Relaxed structures from a DFT study of InCl3 adsorbed on β-Si3N4(0001) with 6.0 NH2 and 6.0 NH per nm²

They can include metastable forms and reference structures, such as a clean host or a free molecule. Learned potentials proposed many of the starting structures, and made any amorphous part.

A slab (Cl3H45InN69Si45), relaxed in r2SCAN+rVV10 with the first 60 atoms held:
163
Lattice="13.1581 0 0 -6.5791 11.3953 0 0 0 30" pbc="T T F"
H 10.907 0.976 5
H 6.859 1.361 5
H 1.971 1.461 5
H 4.328 4.775 5
H 0.28 5.159 5
H 8.55 5.26 5
H -2.251 8.573 5
H 6.859 8.957 5
H 1.971 9.058 5
H 4.546 1.866 5.36
H -0.657 2.727 5.36
H 9.268 3.005 5.359
H -2.033 5.664 5.36
H 5.922 6.525 5.36
H 2.689 6.803 5.359
H 4.546 9.463 5.36
H -0.657 10.323 5.36
H -3.89 10.602 5.359
N 8.772 0 6.197
Si 10.487 0.212 6.197
Si 7.731 1.379 6.197
Si 1.52 2.207 6.197
N -0.203 2.392 6.197
N 4.609 2.426 6.197
N 8.752 2.779 6.197
N 2.193 3.798 6.197
Si 3.908 4.011 6.197
Si 1.152 5.177 6.197
Si 8.099 6.006 6.197
N -1.97 6.225 6.197
N 6.376 6.191 6.197
N 2.173 6.577 6.197
N -4.386 7.597 6.197
Si -2.672 7.809 6.197
Si 7.731 8.975 6.197
Si 1.52 9.804 6.197
N -0.203 9.989 6.197
N 4.609 10.023 6.197
N -4.406 10.375 6.197
N 4.386 0 7.649
N 10.985 1.02 7.649
N 1.97 1.372 7.649
N 6.782 1.406 7.649
Si 5.059 1.591 7.649
Si -1.152 2.42 7.649
Si 9.251 3.586 7.649
N -2.193 3.799 7.649
N 4.406 4.818 7.649
N 0.203 5.205 7.649
N 8.549 5.171 7.649
Si -1.52 5.389 7.649
Si 5.427 6.218 7.649
Si 2.672 7.384 7.649
N 4.386 7.597 7.649
N -2.173 8.617 7.649
N 1.97 8.969 7.649
N 6.782 9.003 7.649
Si 5.059 9.188 7.649
Si -1.152 10.017 7.649
Si -3.908 11.183 7.649
N 8.773 0 9.128
Si 10.494 0.201 9.103
Si 7.741 1.391 9.101
Si 1.506 2.209 9.105
N -0.22 2.392 9.098
N 4.617 2.416 9.094
N 8.762 2.794 9.097
N 2.191 3.799 9.126
Si 3.911 4.001 9.102
Si 1.158 5.189 9.104
Si 8.081 6.004 9.103
N -1.959 6.213 9.1
N 6.357 6.188 9.096
N 2.179 6.59 9.095
N 8.772 7.595 9.123
Si -2.669 7.795 9.088
Si 7.733 8.982 9.103
Si 1.511 9.805 9.102
N -0.215 9.989 9.09
N 4.617 10.009 9.095
N -4.396 10.384 9.101
N -2.178 8.613 10.537
Si -1.161 10.018 10.541
N 4.389 0.007 10.642
N 10.985 1.006 10.557
N 1.959 1.385 10.564
N 6.798 1.417 10.554
Si 5.081 1.594 10.551
Si -1.168 2.41 10.559
Si 9.245 3.607 10.56
N 4.409 4.799 10.556
N 0.217 5.217 10.56
N 8.531 5.179 10.557
Si -1.498 5.392 10.568
Si 5.412 6.205 10.56
Si 2.662 7.396 10.56
N 1.947 8.97 10.557
N 6.789 8.992 10.552
Si 5.072 9.18 10.557
Si -3.912 11.204 10.555
N -2.193 3.808 10.66
N 4.38 7.594 10.651
N -0.166 2.408 11.944
N 4.569 2.458 11.935
N 8.747 2.732 11.94
N 6.413 6.205 11.944
N 2.16 6.527 11.942
N -0.162 10.031 11.937
N 4.566 10.053 11.936
N -4.419 10.328 11.934
Si 10.475 0.229 12.023
Si 7.727 1.367 12.02
Si 1.527 2.22 12.025
Si 3.901 4.031 12.026
Si 1.142 5.157 12.031
Si 8.105 5.997 12.029
N -1.999 6.278 11.959
Si -2.729 7.81 11.958
Si 7.701 8.971 12.031
Si 1.544 9.802 12.023
N 2.2 3.797 12.167
N 8.752 7.602 12.156
N 2.19 11.393 12.172
H 9.496 2.695 12.63
H -0.499 3.092 12.625
H -2.422 5.645 12.641
H 2.898 6.515 12.643
H 6.062 6.857 12.643
H 4.173 9.422 12.634
H -0.446 10.788 12.565
H 4.285 1.815 12.666
H -4.286 10.895 12.768
H -1.177 8.976 13.197
H -2.628 9.678 13.255
N 10.891 1.133 13.43
N 6.721 1.273 13.42
N 4.329 4.913 13.44
N 0.149 5.042 13.431
N 8.699 5.197 13.427
N -2.173 8.766 13.368
N 2.078 8.976 13.437
N 1.988 1.359 13.465
N 6.75 8.919 13.452
H 11.854 1.383 13.589
H 6.109 2.047 13.631
H 8.409 4.245 13.59
H 5.3 5.111 13.628
H 1.735 8.042 13.607
H 6.056 9.627 13.63
H -0.467 5.805 13.665
H 1.291 0.763 13.893
H 2.429 1.905 14.192
H 7.165 0.929 14.259
H 10.428 0.857 14.284
H 0.634 4.738 14.265
H 3.82 4.689 14.282
H 8.673 5.745 14.279
H 7.2 8.585 14.295
H 2.037 9.524 14.286
In -2.398 8.458 15.519
Cl -0.481 7.229 16.093
Cl 8.705 7.446 16.081
Cl -2.371 10.754 16.076

A slab (Cl3H45InN69Si45), relaxed in r2SCAN+rVV10 with the first 60 atoms held:
163
Lattice="13.1581 0 0 -6.5791 11.3953 0 0 0 30" pbc="T T F"
H 10.907 0.976 5
H 6.859 1.361 5
H 1.971 1.461 5
H 4.328 4.775 5
H 0.28 5.159 5
H 8.55 5.26 5
H -2.251 8.573 5
H 6.859 8.957 5
H 1.971 9.058 5
H 4.546 1.866 5.36
H -0.657 2.727 5.36
H 9.268 3.005 5.359
H -2.033 5.664 5.36
H 5.922 6.525 5.36
H 2.689 6.803 5.359
H 4.546 9.463 5.36
H -0.657 10.323 5.36
H -3.89 10.602 5.359
N 8.772 0 6.197
Si 10.487 0.212 6.197
Si 7.731 1.379 6.197
Si 1.52 2.207 6.197
N -0.203 2.392 6.197
N 4.609 2.426 6.197
N 8.752 2.779 6.197
N 2.193 3.798 6.197
Si 3.908 4.011 6.197
Si 1.152 5.177 6.197
Si 8.099 6.006 6.197
N -1.97 6.225 6.197
N 6.376 6.191 6.197
N 2.173 6.577 6.197
N -4.386 7.597 6.197
Si -2.672 7.809 6.197
Si 7.731 8.975 6.197
Si 1.52 9.804 6.197
N -0.203 9.989 6.197
N 4.609 10.023 6.197
N -4.406 10.375 6.197
N 4.386 0 7.649
N 10.985 1.02 7.649
N 1.97 1.372 7.649
N 6.782 1.406 7.649
Si 5.059 1.591 7.649
Si -1.152 2.42 7.649
Si 9.251 3.586 7.649
N -2.193 3.799 7.649
N 4.406 4.818 7.649
N 0.203 5.205 7.649
N 8.549 5.171 7.649
Si -1.52 5.389 7.649
Si 5.427 6.218 7.649
Si 2.672 7.384 7.649
N 4.386 7.597 7.649
N -2.173 8.617 7.649
N 1.97 8.969 7.649
N 6.782 9.003 7.649
Si 5.059 9.188 7.649
Si -1.152 10.017 7.649
Si -3.908 11.183 7.649
N 8.77 0.004 9.124
Si 10.492 0.204 9.102
Si 7.737 1.392 9.102
Si 1.509 2.206 9.105
N -0.215 2.393 9.093
N 4.618 2.412 9.096
N 8.762 2.793 9.094
N 2.197 3.798 9.13
Si 3.915 3.995 9.097
Si 1.159 5.184 9.104
Si 8.084 6.004 9.102
N -1.96 6.207 9.103
N 6.361 6.197 9.084
N 2.178 6.59 9.098
N 8.772 7.591 9.136
Si -2.665 7.796 9.107
Si 7.739 8.988 9.105
Si 1.502 9.811 9.101
N -0.225 9.983 9.1
N 4.62 10.017 9.091
N -4.396 10.388 9.095
N 4.425 4.81 10.548
Si 5.397 6.24 10.524
Si 2.656 7.42 10.548
N 10.993 1.004 10.554
N 1.961 1.381 10.558
N 6.795 1.431 10.557
Si 5.075 1.577 10.554
Si -1.152 2.402 10.559
Si 9.253 3.591 10.557
N 0.228 5.2 10.565
N 8.501 5.156 10.569
Si -1.492 5.378 10.56
N 4.37 7.62 10.626
N -2.18 8.587 10.57
N 1.951 8.99 10.556
N 6.8 9.019 10.557
Si 5.082 9.2 10.553
Si -1.168 9.991 10.567
Si -3.915 11.197 10.56
N -2.187 3.795 10.652
N -2.193 11.388 10.652
N -0.135 2.417 11.933
N 4.559 2.442 11.938
N 8.787 2.708 11.948
N -2.015 6.246 11.939
N 6.379 6.306 11.902
N 2.158 6.539 11.926
N -0.16 9.999 11.946
N 4.575 10.062 11.936
N -4.411 10.315 11.935
Si 10.482 0.231 12.026
Si 7.716 1.358 12.027
Si 1.558 2.208 12.037
Si 3.928 4.02 11.996
Si 1.161 5.159 12.033
Si 8.047 6.021 11.998
Si -2.695 7.814 12.042
Si 7.716 8.961 12.039
Si 1.536 9.816 12.025
N 8.779 0.006 12.164
N 2.227 3.807 12.188
N 8.756 7.572 12.201
H 6.097 7.051 12.543
H 4.088 1.817 12.596
H 9.592 2.555 12.563
H -3.681 10.312 12.645
H -0.492 10.673 12.637
H -0.515 3.024 12.655
H -2.163 5.628 12.727
H 4.228 9.427 12.65
H 2.661 6.824 12.755
H 8.636 4.115 13.247
N 10.902 1.144 13.42
N 6.711 1.259 13.406
N 2.117 1.395 13.434
H 4.71 5.827 13.362
N 6.723 8.892 13.429
H 5.849 1.77 13.51
N 4.579 4.826 13.454
N 8.248 5.038 13.457
N 0.194 5.119 13.461
N -2.265 8.692 13.451
N 2.077 8.989 13.451
H 11.868 1.314 13.649
H -1.31 8.957 13.626
H 1.815 0.462 13.659
H -0.356 5.929 13.703
H 1.541 8.185 13.747
H 6.086 9.638 13.654
H 10.328 1.046 14.246
H 2.393 1.925 14.248
H 3.93 4.664 14.224
H 8.79 5.461 14.205
H 7.024 8.379 14.246
H 2.205 9.608 14.241
H 7.161 1.133 14.304
H 0.639 4.727 14.279
H -2.784 8.512 14.297
In 6.464 4.266 14.797
Cl 4.748 2.755 15.691
Cl 8.328 3.043 15.796
Cl 6.273 6.425 15.832

A slab (Cl3H45InN69Si45), relaxed in r2SCAN+rVV10 with the first 60 atoms held:
163
Lattice="13.1581 0 0 -6.5791 11.3953 0 0 0 30" pbc="T T F"
H 10.907 0.976 5
H 6.859 1.361 5
H 1.971 1.461 5
H 4.328 4.775 5
H 0.28 5.159 5
H 8.55 5.26 5
H -2.251 8.573 5
H 6.859 8.957 5
H 1.971 9.058 5
H 4.546 1.866 5.36
H -0.657 2.727 5.36
H 9.268 3.005 5.359
H -2.033 5.664 5.36
H 5.922 6.525 5.36
H 2.689 6.803 5.359
H 4.546 9.463 5.36
H -0.657 10.323 5.36
H -3.89 10.602 5.359
N 8.772 0 6.197
Si 10.487 0.212 6.197
Si 7.731 1.379 6.197
Si 1.52 2.207 6.197
N -0.203 2.392 6.197
N 4.609 2.426 6.197
N 8.752 2.779 6.197
N 2.193 3.798 6.197
Si 3.908 4.011 6.197
Si 1.152 5.177 6.197
Si 8.099 6.006 6.197
N -1.97 6.225 6.197
N 6.376 6.191 6.197
N 2.173 6.577 6.197
N -4.386 7.597 6.197
Si -2.672 7.809 6.197
Si 7.731 8.975 6.197
Si 1.52 9.804 6.197
N -0.203 9.989 6.197
N 4.609 10.023 6.197
N -4.406 10.375 6.197
N 4.386 0 7.649
N 10.985 1.02 7.649
N 1.97 1.372 7.649
N 6.782 1.406 7.649
Si 5.059 1.591 7.649
Si -1.152 2.42 7.649
Si 9.251 3.586 7.649
N -2.193 3.799 7.649
N 4.406 4.818 7.649
N 0.203 5.205 7.649
N 8.549 5.171 7.649
Si -1.52 5.389 7.649
Si 5.427 6.218 7.649
Si 2.672 7.384 7.649
N 4.386 7.597 7.649
N -2.173 8.617 7.649
N 1.97 8.969 7.649
N 6.782 9.003 7.649
Si 5.059 9.188 7.649
Si -1.152 10.017 7.649
Si -3.908 11.183 7.649
Si 10.491 0.2 9.106
Si 7.739 1.393 9.103
Si 1.503 2.212 9.103
N -0.222 2.387 9.096
N 4.62 2.42 9.091
N 8.764 2.79 9.091
N 2.193 3.801 9.123
Si 3.913 4.001 9.101
Si 1.161 5.189 9.102
Si 8.087 6.006 9.103
N -1.956 6.212 9.097
N 6.361 6.192 9.095
N 2.182 6.593 9.097
N -4.381 7.596 9.127
Si -2.662 7.795 9.102
Si 7.739 8.983 9.103
Si 1.5 9.805 9.097
N -0.224 9.991 9.092
N 4.616 10.005 9.102
N -4.401 10.388 9.099
N 2.19 11.391 9.129
Si -1.189 10.028 10.538
Si -3.921 11.218 10.55
N 4.373 0.021 10.618
N 10.982 0.991 10.565
N 1.944 1.389 10.56
N 6.802 1.434 10.557
Si 5.082 1.6 10.552
Si -1.166 2.394 10.56
Si 9.255 3.603 10.55
N -2.186 3.792 10.635
N 4.411 4.8 10.557
N 0.225 5.222 10.558
N 8.536 5.175 10.553
Si -1.493 5.372 10.552
Si 5.419 6.202 10.557
Si 2.667 7.397 10.561
N -2.157 8.598 10.565
N 1.919 8.963 10.566
N 6.805 9.003 10.563
Si 5.085 9.178 10.559
N 4.386 7.595 10.653
N -0.169 2.403 11.944
N 4.567 2.451 11.939
N 8.773 2.73 11.93
N -2.004 6.226 11.937
N 6.432 6.218 11.934
N 4.565 10.047 11.938
N -0.208 10.114 11.925
N -4.401 10.329 11.929
Si 10.473 0.223 12.042
Si 7.73 1.388 12.032
Si 1.524 2.213 12.032
Si 3.9 4.019 12.021
Si 1.141 5.152 12.032
Si 8.126 6.001 12.023
N 2.185 6.524 11.958
Si -2.658 7.79 12.008
Si 7.743 8.96 12.027
Si 1.476 9.851 11.981
N 2.198 3.797 12.166
N -4.369 7.595 12.163
N 2.187 11.39 12.17
H -0.494 10.911 12.505
H 4.207 1.809 12.642
H 9.511 2.707 12.633
H -0.519 3.059 12.643
H -2.402 5.59 12.627
H 2.977 6.402 12.594
H 6.068 6.849 12.644
H 4.455 9.439 12.739
H -3.896 10.628 12.756
H 1.634 7.885 13.225
N 6.76 1.309 13.427
N 4.329 4.935 13.421
N 0.156 5.063 13.436
N 8.685 5.184 13.431
N 10.877 1.088 13.465
N 2.056 1.399 13.451
N -2.069 8.461 13.542
N 1.611 8.885 13.464
N 6.774 8.925 13.458
H 6.049 1.996 13.616
H 8.376 4.238 13.599
H 5.31 5.096 13.595
H 11.833 1.325 13.675
H -0.46 5.831 13.657
H 6.248 9.755 13.692
H 1.598 0.559 13.769
H -2.618 9.268 13.846
H 2.375 9.104 14.099
H 2.307 1.975 14.241
H -2.272 7.743 14.242
H 10.342 0.852 14.292
H 7.185 0.955 14.278
H 3.852 4.667 14.271
H 0.656 4.798 14.274
H 8.684 5.724 14.285
H 7.257 8.581 14.278
In -0.193 9.369 14.787
Cl -2.001 10.959 15.252
Cl 1.494 10.787 15.899
Cl -0.323 7.346 16.061
